Relaxed structures from a DFT study of Pt on Si's site at the perfect 60° dislocation in Si (Fd-3m)

They can include metastable forms and reference structures, such as a clean host or a free molecule. Learned potentials proposed many of the starting structures, and made any amorphous part.

The defect in the dipole's cell (PtSi575), relaxed in r2SCAN:
576
Lattice="18.2425 -18.9558 -1.0481 21.6862 18.9558 0.6063 0 0 15.3992" pbc="T T T"
Si 23.826 -0.386 -0.189
Si 25.971 0.46 -0.217
Si 17.625 -2.765 -0.064
Si 19.82 -16.201 0.014
Si 22.106 -15.401 0.025
Si 22.264 -5.916 0.047
Si 15.475 -3.603 0.006
Si 22.11 -3.551 -0.038
Si 24.316 -2.719 -0.024
Si 15.466 -15.434 0.077
Si 15.63 -13.082 0.141
Si 22.273 -13.032 0.073
Si 17.838 -12.251 0.092
Si 24.547 -12.267 0.113
Si 17.89 -9.891 0.109
Si 24.595 -9.87 0.108
Si 20.102 -9.083 0.083
Si 13.493 -6.847 0.147
Si 20.052 -6.719 0.051
Si 26.846 -6.639 0.118
Si 15.636 -5.959 0.087
Si 29.093 -3.301 0.135
Si 11.298 -3.181 0.143
Si 13.528 -9.169 0.177
Si 26.85 -9.068 0.167
Si 29.096 -5.754 0.183
Si 11.326 -9.912 0.343
Si 10.892 -0.933 0.332
Si 31.508 -2.622 0.369
Si 9.128 -6.145 0.483
Si 38.787 -0.425 0.521
Si 6.913 -6.788 0.604
Si 9.144 -3.859 0.589
Si 32.055 -0.279 0.557
Si 34.395 0.426 0.56
Si 34.922 2.744 0.747
Si 4.99 -2.749 0.757
Si 30.807 3.752 0.9
Si 33.003 6.729 0.884
Si 5.433 -0.413 0.972
Si 7.708 0.309 1.04
Si 1.14 0.411 0.979
Pt 29.321 0.772 0.973
Si 30.784 6.063 1.001
Si 8.399 2.619 1.134
Si 28.597 9.862 1.139
Si 28.654 2.976 1.209
Si 10.841 3.29 1.34
Si 10.84 5.745 1.295
Si 26.439 6.81 1.326
Si 13.087 9.062 1.314
Si 26.399 9.129 1.304
Si 24.303 13.063 1.349
Si 17.676 5.911 1.428
Si 24.297 5.93 1.385
Si 13.093 6.636 1.357
Si 19.887 6.708 1.424
Si 19.836 9.071 1.398
Si 15.343 9.862 1.374
Si 22.048 9.875 1.372
Si 22.096 12.235 1.396
Si 15.391 12.257 1.376
Si 17.664 13.021 1.416
Si 24.457 15.415 1.421
Si 15.621 2.724 1.491
Si 22.31 2.751 1.527
Si 17.829 3.545 1.508
Si 24.464 3.577 1.455
Si 17.828 15.39 1.47
Si 20.115 16.187 1.48
Si 13.974 -0.46 1.672
Si 20.538 -0.411 1.721
Si 27.323 -0.152 1.694
Si 16.113 0.386 1.659
Si 22.713 0.41 1.721
Si 18.755 -15.397 1.949
Si 18.758 -3.567 1.877
Si 25.573 -3.432 1.93
Si 14.375 -2.811 1.925
Si 20.942 -2.757 1.864
Si 16.517 -16.237 1.975
Si 18.931 -13.035 2.005
Si 21.172 -12.229 1.998
Si 21.228 -9.858 2.006
Si 16.795 -9.098 2.038
Si 23.469 -9.06 2.022
Si 16.739 -6.745 2.012
Si 23.439 -6.671 1.983
Si 18.923 -5.927 1.966
Si 25.679 -5.838 2.017
Si 12.363 -3.912 2.046
Si 27.843 -2.52 1.995
Si 14.573 -12.264 2.075
Si 14.611 -9.928 2.099
Si 27.975 -9.916 2.109
Si 30.231 -6.614 2.134
Si 12.433 -6.195 2.124
Si 32.521 -5.876 2.247
Si 10.234 -9.175 2.305
Si 32.637 -3.489 2.29
Si 10.228 -6.873 2.366
Si 34.983 -2.757 2.354
Si 35.472 -0.422 2.442
Si 8.124 -2.953 2.548
Si 37.752 0.383 2.456
Si 5.865 -5.966 2.552
Si 5.938 -3.639 2.65
Si 31.1 0.675 2.557
Si 33.951 3.611 2.705
Si 10.845 -0.901 2.777
Si 31.753 2.912 2.817
Si 34.053 5.939 2.788
Si 2.185 -0.399 2.903
Si 4.474 0.405 2.94
Si 8.567 -0.671 2.961
Si 4.951 2.743 2.997
Si 29.719 6.806 2.97
Si 29.696 9.113 3.03
Si 7.298 3.466 3.061
Si 7.42 5.859 3.093
Si 27.575 5.968 3.188
Si 9.708 6.602 3.196
Si 11.964 9.907 3.22
Si 25.311 9.929 3.22
Si 12.148 2.623 3.32
Si 27.687 3.609 3.274
Si 14.285 5.877 3.303
Si 16.52 6.691 3.341
Si 23.191 6.724 3.307
Si 16.482 9.071 3.308
Si 23.137 9.079 3.289
Si 18.72 9.859 3.323
Si 18.773 12.228 3.337
Si 25.345 12.256 3.259
Si 21.013 13.028 3.332
Si 25.559 2.792 3.403
Si 14.394 3.494 3.38
Si 21.175 3.558 3.433
Si 21.006 5.916 3.355
Si 21.188 15.389 3.394
Si 23.432 16.218 3.374
Si 12.688 0.304 3.5
Si 18.992 2.748 3.453
Si 17.221 -0.424 3.626
Si 19.384 0.401 3.615
Si 26.145 0.491 3.643
Si 23.956 -0.38 3.65
Si 22.118 -3.545 3.808
Si 17.636 -2.766 3.792
Si 24.335 -2.726 3.829
Si 19.819 -16.197 3.864
Si 15.478 -15.431 3.916
Si 22.102 -15.393 3.873
Si 22.273 -13.026 3.921
Si 17.843 -12.249 3.939
Si 20.105 -9.08 3.93
Si 20.056 -6.714 3.894
Si 15.641 -5.957 3.942
Si 22.27 -5.912 3.894
Si 15.489 -3.602 3.851
Si 11.22 -3.003 3.856
Si 15.634 -13.076 3.979
Si 24.546 -12.261 3.958
Si 17.892 -9.888 3.956
Si 24.597 -9.865 3.955
Si 26.852 -9.063 4.012
Si 26.849 -6.632 3.966
Si 29.1 -5.744 4.029
Si 29.108 -3.286 3.983
Si 13.544 -9.183 4.057
Si 13.513 -6.873 4.051
Si 11.338 -9.904 4.201
Si 31.538 -2.653 4.223
Si 9.136 -6.104 4.318
Si 32.17 -0.345 4.324
Si 6.922 -6.766 4.442
Si 9.135 -3.804 4.411
Si 38.792 -0.429 4.371
Si 34.467 0.402 4.384
Si 5.014 -2.749 4.623
Si 34.942 2.735 4.585
Si 33.015 6.745 4.746
Si 1.125 0.418 4.82
Si 30.8 3.799 4.789
Si 5.532 -0.424 4.862
Si 30.8 6.092 4.872
Si 7.877 0.288 4.978
Si 8.431 2.625 4.995
Si 28.602 9.879 4.978
Si 10.847 5.75 5.149
Si 26.446 6.807 5.087
Si 26.406 9.13 5.103
Si 10.856 3.298 5.199
Si 24.3 5.939 5.224
Si 13.097 6.638 5.208
Si 13.089 9.064 5.164
Si 19.836 9.071 5.249
Si 15.345 9.862 5.225
Si 22.048 9.876 5.221
Si 22.097 12.237 5.247
Si 15.393 12.255 5.228
Si 24.308 13.063 5.207
Si 15.609 2.725 5.337
Si 28.722 2.951 5.285
Si 24.449 3.588 5.313
Si 17.672 5.908 5.279
Si 19.885 6.707 5.276
Si 17.666 13.017 5.266
Si 17.833 15.384 5.319
Si 24.471 15.417 5.283
Si 20.115 16.185 5.328
Si 22.303 2.753 5.369
Si 17.824 3.54 5.356
Si 13.841 -0.504 5.495
Si 20.565 -0.41 5.542
Si 16.007 0.376 5.492
Si 22.734 0.413 5.525
Si 18.765 -3.568 5.729
Si 20.949 -2.757 5.712
Si 27.265 -0.316 5.66
Si 16.515 -16.233 5.826
Si 18.755 -15.402 5.803
Si 23.421 -6.7 5.833
Si 18.934 -5.927 5.816
Si 12.292 -3.739 5.81
Si 25.548 -3.501 5.789
Si 14.378 -2.812 5.762
Si 18.927 -13.04 5.856
Si 14.597 -12.274 5.929
Si 21.167 -12.238 5.85
Si 21.219 -9.869 5.857
Si 16.804 -9.094 5.889
Si 23.458 -9.08 5.872
Si 16.75 -6.739 5.862
Si 12.387 -6.064 5.94
Si 25.655 -5.883 5.871
Si 27.797 -2.634 5.854
Si 14.632 -9.948 5.958
Si 27.975 -9.91 5.958
Si 30.233 -6.607 5.984
Si 10.239 -9.145 6.148
Si 32.525 -5.88 6.104
Si 10.221 -6.843 6.207
Si 32.655 -3.495 6.151
Si 34.998 -2.763 6.208
Si 35.501 -0.431 6.296
Si 37.773 0.382 6.313
Si 31.4 0.646 6.281
Si 5.883 -5.963 6.404
Si 8.185 -2.954 6.42
Si 29.116 0.87 6.399
Si 5.981 -3.632 6.512
Si 34.006 3.626 6.548
Si 31.82 2.938 6.644
Si 34.077 5.952 6.637
Si 2.162 -0.395 6.733
Si 4.433 0.416 6.75
Si 4.949 2.748 6.838
Si 29.705 6.853 6.818
Si 8.765 -0.728 6.918
Si 7.297 3.481 6.901
Si 7.418 5.869 6.938
Si 29.699 9.151 6.878
Si 27.504 6.16 7.036
Si 9.707 6.609 7.044
Si 27.573 3.877 7.084
Si 23.143 9.083 7.137
Si 11.964 9.912 7.069
Si 25.332 9.895 7.061
Si 25.365 12.236 7.104
Si 12.15 2.593 7.179
Si 25.557 2.792 7.237
Si 14.391 3.484 7.233
Si 14.282 5.87 7.155
Si 21.015 5.915 7.202
Si 16.516 6.687 7.191
Si 23.2 6.73 7.154
Si 16.48 9.067 7.158
Si 18.718 9.857 7.173
Si 18.77 12.225 7.188
Si 21.009 13.025 7.181
Si 21.18 15.386 7.242
Si 23.417 16.223 7.217
Si 18.994 2.748 7.3
Si 21.177 3.555 7.283
Si 17.222 -0.419 7.436
Si 12.75 0.278 7.424
Si 19.399 0.401 7.437
Si 23.825 -0.4 7.5
Si 25.965 0.443 7.48
Si 17.628 -2.761 7.634
Si 19.826 -16.202 7.717
Si 22.11 -15.402 7.726
Si 20.051 -6.721 7.748
Si 22.262 -5.923 7.745
Si 15.479 -3.597 7.705
Si 22.109 -3.558 7.66
Si 24.317 -2.736 7.676
Si 15.484 -15.432 7.775
Si 15.638 -13.081 7.84
Si 22.274 -13.033 7.773
Si 24.548 -12.268 7.812
Si 17.844 -12.25 7.792
Si 17.892 -9.89 7.808
Si 24.595 -9.873 7.807
Si 20.103 -9.084 7.782
Si 13.501 -6.832 7.845
Si 26.845 -6.644 7.819
Si 15.643 -5.95 7.786
Si 29.099 -3.302 7.839
Si 11.298 -3.179 7.842
Si 13.542 -9.15 7.876
Si 26.851 -9.071 7.865
Si 29.098 -5.755 7.885
Si 11.342 -9.88 8.043
Si 10.89 -0.931 8.031
Si 31.542 -2.634 8.066
Si 9.128 -6.142 8.182
Si 38.806 -0.43 8.236
Si 32.234 -0.325 8.203
Si 34.509 0.397 8.244
Si 6.912 -6.782 8.303
Si 9.143 -3.857 8.288
Si 34.951 2.733 8.44
Si 4.989 -2.751 8.457
Si 30.798 3.843 8.595
Si 33.026 6.771 8.583
Si 5.427 -0.413 8.672
Si 7.704 0.308 8.74
Si 1.151 0.41 8.687
Si 30.811 6.129 8.7
Si 29.048 0.911 8.849
Si 8.397 2.619 8.834
Si 28.595 9.87 8.838
Si 28.638 3.162 8.991
Si 10.84 3.29 9.04
Si 10.84 5.745 8.994
Si 26.43 6.825 9.005
Si 13.087 9.061 9.013
Si 26.395 9.14 8.991
Si 24.305 13.059 9.042
Si 17.677 5.912 9.127
Si 24.292 5.937 9.08
Si 13.093 6.635 9.057
Si 19.889 6.709 9.121
Si 19.837 9.073 9.097
Si 15.346 9.856 9.077
Si 22.049 9.877 9.069
Si 15.395 12.247 9.082
Si 22.096 12.236 9.094
Si 17.668 13.015 9.12
Si 24.456 15.413 9.118
Si 15.622 2.725 9.189
Si 22.301 2.749 9.224
Si 17.83 3.547 9.206
Si 24.449 3.584 9.151
Si 17.837 15.382 9.178
Si 20.121 16.184 9.185
Si 13.977 -0.457 9.37
Si 20.531 -0.414 9.412
Si 27.179 -0.293 9.432
Si 16.116 0.388 9.355
Si 22.703 0.407 9.41
Si 18.756 -3.568 9.576
Si 25.543 -3.495 9.636
Si 14.377 -2.808 9.625
Si 20.94 -2.76 9.562
Si 16.522 -16.24 9.677
Si 18.758 -15.401 9.652
Si 18.929 -13.04 9.706
Si 21.167 -12.237 9.699
Si 21.22 -9.869 9.707
Si 16.796 -9.098 9.738
Si 23.457 -9.079 9.722
Si 16.739 -6.744 9.712
Si 23.42 -6.699 9.683
Si 18.923 -5.928 9.666
Si 25.654 -5.88 9.719
Si 12.365 -3.907 9.746
Si 27.783 -2.605 9.694
Si 14.576 -12.262 9.772
Si 14.612 -9.925 9.798
Si 27.974 -9.919 9.81
Si 30.23 -6.619 9.836
Si 12.437 -6.189 9.823
Si 10.237 -9.161 10.006
Si 32.52 -5.884 9.951
Si 32.639 -3.499 9.995
Si 31.153 0.711 10.008
Si 10.231 -6.862 10.067
Si 34.985 -2.764 10.059
Si 8.124 -2.953 10.249
Si 35.492 -0.432 10.166
Si 37.764 0.379 10.173
Si 5.865 -5.966 10.254
Si 5.938 -3.639 10.351
Si 33.954 3.614 10.377
Si 10.845 -0.899 10.476
Si 31.749 2.939 10.466
Si 34.056 5.945 10.478
Si 2.185 -0.402 10.614
Si 4.474 0.403 10.645
Si 8.567 -0.67 10.66
Si 4.951 2.741 10.7
Si 29.714 6.832 10.67
Si 29.698 9.134 10.733
Si 7.298 3.464 10.762
Si 7.419 5.857 10.794
Si 27.539 6.072 10.911
Si 9.708 6.6 10.896
Si 11.963 9.903 10.92
Si 25.309 9.932 10.917
Si 12.148 2.624 11.02
Si 27.618 3.756 10.993
Si 14.286 5.877 11.002
Si 16.521 6.69 11.042
Si 23.188 6.729 11.005
Si 16.484 9.069 11.011
Si 23.136 9.082 10.988
Si 18.722 9.858 11.025
Si 18.775 12.226 11.042
Si 25.345 12.258 10.956
Si 21.016 13.026 11.034
Si 25.546 2.799 11.089
Si 14.395 3.494 11.079
Si 21.172 3.559 11.133
Si 21.005 5.917 11.053
Si 21.189 15.387 11.1
Si 23.433 16.214 11.076
Si 12.69 0.305 11.2
Si 18.99 2.748 11.152
Si 17.222 -0.423 11.325
Si 19.385 0.401 11.313
Si 26.059 0.485 11.34
Si 23.9 -0.39 11.356
Si 22.107 -3.553 11.509
Si 17.636 -2.766 11.492
Si 24.32 -2.735 11.529
Si 19.816 -16.2 11.568
Si 15.466 -15.436 11.607
Si 22.1 -15.396 11.576
Si 22.27 -13.029 11.623
Si 17.838 -12.253 11.639
Si 20.1 -9.085 11.63
Si 20.05 -6.72 11.596
Si 15.643 -5.956 11.642
Si 22.263 -5.921 11.594
Si 15.49 -3.601 11.55
Si 11.221 -3.001 11.557
Si 15.628 -13.081 11.677
Si 24.544 -12.266 11.659
Si 17.888 -9.892 11.657
Si 24.592 -9.872 11.656
Si 26.847 -9.073 11.714
Si 26.838 -6.648 11.668
Si 29.088 -5.762 11.73
Si 29.076 -3.312 11.678
Si 13.546 -9.181 11.756
Si 13.515 -6.871 11.75
Si 11.34 -9.9 11.898
Si 31.498 -2.65 11.9
Si 32.031 -0.315 11.949
Si 9.137 -6.1 12.021
Si 6.924 -6.763 12.147
Si 9.136 -3.801 12.113
Si 38.781 -0.429 12.094
Si 34.377 0.407 12.051
Si 5.016 -2.75 12.325
Si 34.924 2.729 12.264
Si 33.017 6.75 12.438
Si 1.118 0.415 12.532
Si 30.803 3.805 12.463
Si 5.536 -0.425 12.564
Si 30.803 6.097 12.559
Si 7.88 0.288 12.678
Si 8.432 2.625 12.695
Si 28.602 9.883 12.686
Si 10.847 5.749 12.849
Si 26.421 6.856 12.816
Si 26.394 9.166 12.82
Si 28.686 3.052 12.929
Si 10.856 3.298 12.899
Si 24.292 5.945 12.925
Si 13.098 6.637 12.908
Si 13.089 9.062 12.865
Si 15.345 9.862 12.927
Si 22.049 9.874 12.924
Si 22.099 12.235 12.949
Si 15.392 12.255 12.933
Si 24.31 13.059 12.91
Si 15.61 2.724 13.038
Si 24.442 3.593 13.004
Si 17.673 5.906 12.98
Si 19.886 6.705 12.977
Si 19.837 9.07 12.95
Si 17.665 13.018 12.97
Si 17.827 15.386 13.028
Si 24.474 15.414 12.985
Si 20.111 16.184 13.034
Si 22.297 2.755 13.069
Si 17.825 3.539 13.058
Si 13.842 -0.504 13.195
Si 20.551 -0.412 13.25
Si 16.009 0.375 13.193
Si 22.714 0.414 13.238
Si 27.193 -0.323 13.32
Si 18.762 -3.571 13.431
Si 20.944 -2.758 13.414
Si 16.494 -16.235 13.525
Si 18.741 -15.405 13.502
Si 23.417 -6.701 13.534
Si 18.931 -5.929 13.518
Si 12.292 -3.742 13.51
Si 25.539 -3.499 13.489
Si 14.378 -2.813 13.463
Si 27.783 -2.629 13.55
Si 18.921 -13.043 13.556
Si 14.589 -12.279 13.627
Si 21.163 -12.241 13.55
Si 21.216 -9.871 13.557
Si 16.8 -9.097 13.59
Si 23.455 -9.082 13.572
Si 16.747 -6.743 13.563
Si 12.387 -6.067 13.64
Si 25.65 -5.883 13.572
Si 14.628 -9.954 13.658
Si 27.974 -9.912 13.66
Si 30.229 -6.61 13.683
Si 10.239 -9.151 13.848
Si 32.515 -5.865 13.799
Si 32.627 -3.471 13.844
Si 10.221 -6.847 13.908
Si 34.971 -2.751 13.906
Si 31.275 0.671 13.946
Si 35.397 -0.407 13.998
Si 37.71 0.387 14.016
Si 28.984 0.969 13.959
Si 5.883 -5.962 14.108
Si 8.186 -2.953 14.122
Si 5.983 -3.632 14.215
Si 34 3.617 14.23
Si 31.816 2.93 14.315
Si 34.068 5.942 14.33
Si 2.166 -0.396 14.436
Si 4.436 0.416 14.451
Si 4.95 2.748 14.539
Si 29.706 6.835 14.518
Si 8.768 -0.729 14.619
Si 7.298 3.481 14.602
Si 7.418 5.868 14.639
Si 29.703 9.137 14.58
Si 27.495 6.178 14.749
Si 9.707 6.608 14.745
Si 27.573 3.895 14.787
Si 23.143 9.081 14.841
Si 11.963 9.91 14.769
Si 25.328 9.904 14.781
Si 25.364 12.242 14.814
Si 12.151 2.592 14.879
Si 25.556 2.798 14.92
Si 14.391 3.483 14.933
Si 14.282 5.869 14.855
Si 21.014 5.914 14.906
Si 16.516 6.686 14.892
Si 23.199 6.727 14.86
Si 16.48 9.066 14.859
Si 18.718 9.856 14.874
Si 18.771 12.224 14.889
Si 21.01 13.024 14.882
Si 21.181 15.384 14.943
Si 23.418 16.221 14.917
Si 18.994 2.746 15.004
Si 21.178 3.554 14.987
Si 17.219 -0.422 15.141
Si 12.751 0.277 15.124
Si 19.395 0.398 15.146
